Computed properties of Rb2Ag2ZrSe4 (C222)

Rb2Ag2ZrSe4 was derived from Rb2Ag2HfS4 (C222; itself a constructed crystal) by replacing S by Se, then replacing Hf by Zr.

We optimised the atoms and lattice with plane-wave HSE06 in VASP, keeping the symmetry. We then ran the hybrid PBE0 (VASP) on the result. For comparison we relaxed it with r2SCAN (VASP) and the machine-learned potential PET-MAD-S 1.6.

Computing times, on virtual CPUs of a shared Intel Xeon server
Method | k-points | One run
HSE06 (VASP) | 2×2×2 | 9.3 min on 2 CPUs
r2SCAN (VASP) | 4×4×4 | 4.7 min on 1 CPU
PBE0 (VASP) | 3×3×2 | 3.7 min on 8 CPUs
HSE06+BSE (VASP) | 5×5×5 | 54 min on 16 CPUs
PET-MAD-S 1.6 | n/a | under 1 s on 1 CPU
One run is the wall time to compute the 9-atom cell from scratch, at fixed geometry with those k-points, plus any analysis of its bands, orbitals and charges, which differs between methods. Semilocal runs correct the energies, forces and stresses of HSE06 (VASP) for a coarse k-mesh, and a single run's time leaves them out. The time of a method with +BSE in its name includes its semilocal bands and screening, but not the run whose gap it borrows.

The PBE0 k-mesh misses a band edge, which was reached by a step of 0.18 eV along the r2SCAN bands. Optical values are for the mean permittivity over polarisations, from direct transitions, broadened by 0.1 eV or more, and lack excitons, local fields and phonons. They have a k-mesh of their own (6×6×6), which can leave them a few per cent off. For PBE0 they come from the transitions of r2SCAN, all moved by the difference between the direct gaps, which can jump by a few tenths of an eV where that gap changes its k-point or its bands. For HSE06 they come from its own bands, often on a coarser mesh. The onset of absorption is not the band gap. In tests on known crystals, it was typically 23% too low in PBEsol and 8% too low in r2SCAN, but 9% too high with the hybrid HSE06. In tests on transparent crystals, the index at 589 nm was typically 11% too high in PBEsol and 6% too high in r2SCAN, and 3 or 4% off with the hybrid HSE06. In tests on known crystals, the index and extinction at 193 nm were typically 0.1 off, and at times 0.6. A method whose gap is too narrow can find absorption in a crystal that is really transparent at that wavelength. PBE0 is a global hybrid on PBE. PBE0 typically makes a semiconductor's gap 0.5 eV too wide. The HSE06 k-mesh is coarse, which can put its gap about 0.1 eV off.

The crystal is orthorhombic (C222). Its primitive cell in fractional coordinates:
a, b, c = 7.732, 7.732, 6.284 Å; α, β, γ = 90°, 90°, 131.87°
Se 0.8364 0.6219 0.7709
Se 0.1636 0.3781 0.7709
Se 0.6219 0.8364 0.2291
Se 0.3781 0.1636 0.2291
Rb 0 0.5 0.2607
Rb 0.5 0 0.7393
Ag 0 0 0
Ag 0.5 0.5 0.5
Zr 0.5 0.5 0

Property | HSE06 | r2SCAN | PET-MAD-S 1.6 | PBE0
Band gap (eV) | 2.51 | 2.09 | n/a | 3.15
Formation energy (eV/atom) | −1.130 | −1.149 | −1.151 | n/a
Volume per atom (Å³) | 31.08 | 30.45 | 30.32 | n/a
Onset of strong absorption (10 per μm), in eV | 3.55 | 2.91 | n/a | 4.09
Reflectance at 589 nm (%) | 15.9 | 19.7 | n/a | 14.8
Refractive index at 589 nm | 2.33 | 2.60 | n/a | 2.25
Extinction coefficient at 193 nm | 1.20 | 1.10 | n/a | 1.27
Bulk modulus (GPa) | n/a | n/a | 22 | n/a

In HSE06 the gap is indirect; the valence edge is mainly Se p and Ag d; the conduction edge is mainly Ag s and Se s. Excitons were added by the Bethe-Salpeter equation (HSE06+BSE, in VASP), on r2SCAN bands moved rigidly to the gap of HSE06. In tests, such excitons' binding energies lay 10 to 90% above those of published calculations. The ions are held still. In a polar crystal their screening weakens the real binding, at times severalfold if it is well under 1 eV. In HSE06+BSE, the lowest direct exciton's binding energy is 0.44 eV. The binding energy counts from the smallest direct gap, and that exciton is dark or weak.

At 0 K, PET-MAD-S 1.6 finds no imaginary vibration in a supercell of 72 atoms.